Relaxed structures: F-43m InP(110) on Pnma Sb2Se3(100)

2 cells of InP(110) on 1 of Sb2Se3(100), with [1-10] along [010]; the film is strained by −1.2% and −4.1% in the plane and +1.8% along its normal. The learned potential PET-MAD placed the film on the substrate, for up to three pairs of terminations. DFT then relaxed up to 6 Å on each side of the interface, with the rest of the substrate held and the rest of the film rigid, and the same atoms of each slab alone.

The strained slab of F-43m InP(110) alone (22 In and 22 P atoms), relaxed in r2SCAN+rVV10:
44
Lattice="3.9915 0 0 0 11.6356 0 0 0 35.84" pbc="T T F"
P 1.007 4.733 7.071
P 1.006 10.55 7.071
In 3.002 0.212 7.764
In 3.003 6.03 7.764
In 1.007 3.551 9.345
In 1.007 9.369 9.346
P 3.003 2.026 9.484
P 3.003 7.844 9.484
P 1.008 4.902 11.535
P 1.008 10.72 11.535
In 3.003 0.611 11.599
In 3.003 6.429 11.599
P 3.004 2.027 13.685
In 1.006 3.545 13.685
P 3.004 7.845 13.685
In 1.006 9.363 13.685
In 3.002 0.636 15.804
P 1.008 4.936 15.804
In 3.002 6.454 15.804
P 1.008 10.754 15.804
P 3.004 2.027 17.922
In 1.006 3.545 17.922
P 3.004 7.845 17.922
In 1.006 9.363 17.922
In 3.002 0.636 20.041
P 1.008 4.936 20.041
In 3.002 6.454 20.041
P 1.008 10.754 20.041
P 3.004 2.027 22.16
In 1.006 3.545 22.159
P 3.004 7.845 22.16
In 1.006 9.363 22.159
In 3.006 0.61 24.238
In 3.006 6.428 24.238
P 1.011 4.903 24.302
P 1.011 10.721 24.302
P 3.011 2.019 26.356
P 3.011 7.836 26.356
In 1.015 3.537 26.479
In 1.015 9.354 26.479
In 3.004 0.213 28.07
In 3.004 6.03 28.07
P 1.011 4.739 28.756
P 1.011 10.556 28.756
